Relaxed structures from a DFT study of the aqueous cleavage of the Ge-Si bond of Ge(GeH3)2(OH)-SiH3 (a cluster model of SiGe) by water; 3 further explicit waters

They can include metastable forms and fragments. Learned potentials proposed many of the starting structures.

The reactants' complex (3 Ge, 18 H, 5 O and 1 Si atoms, singlet), relaxed in B3LYP-D4 in a continuum of water:
27
pbc="F F F"
O -0.678 -1.236 0.39
Ge -1.115 -0.095 -0.999
Ge 0.151 1.984 -0.71
Ge -0.495 -1.237 -3.072
Si -3.473 0.205 -0.699
O 1.801 0.898 3.094
O 1.89 -2.071 -0.047
O 3.192 0.149 0.869
O -0.748 0.005 2.767
H 0.245 -1.575 0.265
H 0.152 2.425 0.767
H -0.488 3.102 -1.56
H 1.613 1.809 -1.173
H 1.014 -1.56 -3.059
H -1.278 -2.556 -3.231
H -0.793 -0.332 -4.285
H -4.175 -1.103 -0.78
H -3.751 0.817 0.626
H -3.994 1.102 -1.763
H 0.863 0.587 3.002
H 1.739 1.863 3.153
H 1.96 -2.056 -1.014
H 2.398 -1.275 0.258
H 2.684 0.451 1.665
H 3.038 0.838 0.203
H -0.742 -0.491 1.901
H -1.012 -0.647 3.433

The products' complex (3 Ge, 18 H, 5 O and 1 Si atoms, singlet), relaxed in B3LYP-D4 in a continuum of water:
27
pbc="F F F"
O 1.019 0.828 -0.028
Ge -0.787 0.843 0.213
Ge -1.58 -1.304 1.077
Ge -1.672 1.886 -1.811
Si 0.74 -2.518 -2.209
O -1.042 1.972 1.651
O 0.535 1.116 3.719
O 2.115 -0.475 2.134
O 1.967 0.929 -2.587
H 1.477 0.32 0.689
H -1.68 -2.315 -0.079
H -0.602 -1.836 2.139
H -2.973 -1.109 1.703
H -3.21 1.889 -1.749
H -1.154 3.333 -1.897
H -1.204 1.09 -3.042
H 1.802 -2.525 -3.245
H 1.333 -2.212 -0.886
H 0.101 -3.858 -2.16
H -0.078 1.463 3.023
H -0.882 2.901 1.418
H -0.035 0.645 4.345
H 1.162 0.901 -3.124
H -0.282 -1.5 -2.547
H 1.73 -1.365 2.131
H 1.561 0.033 2.779
H 1.638 0.869 -1.657

An intermediate (3 Ge, 18 H, 5 O and 1 Si atoms, singlet), relaxed in B3LYP-D4 in a continuum of water:
27
pbc="F F F"
O 0.801 -0.565 -0.516
Ge 0.951 -0.386 1.309
Ge 3.065 0.782 1.639
Ge 0.338 -2.51 2.356
Si -1.902 -2.172 -1.35
O -1.648 1.003 -3.235
O 0.458 1.56 -1.81
O -0.208 3.048 0.172
O -0.316 0.877 1.763
H -0.006 -1.144 -0.771
H 4.212 -0.092 1.105
H 3.272 1.055 3.138
H 3.015 2.112 0.865
H 0.896 -3.667 1.512
H -1.196 -2.604 2.439
H 0.938 -2.562 3.774
H -2.059 -3.541 -2.001
H -3.049 -2.292 -0.353
H -2.694 -1.393 -2.413
H -2.38 1.63 -3.115
H 0.642 0.663 -1.288
H -0.374 1.389 -2.37
H 0.205 2.233 -1.077
H -0.268 2.309 0.836
H -1.994 0.146 -2.907
H 0.511 3.62 0.483
H -1.209 0.5 1.815
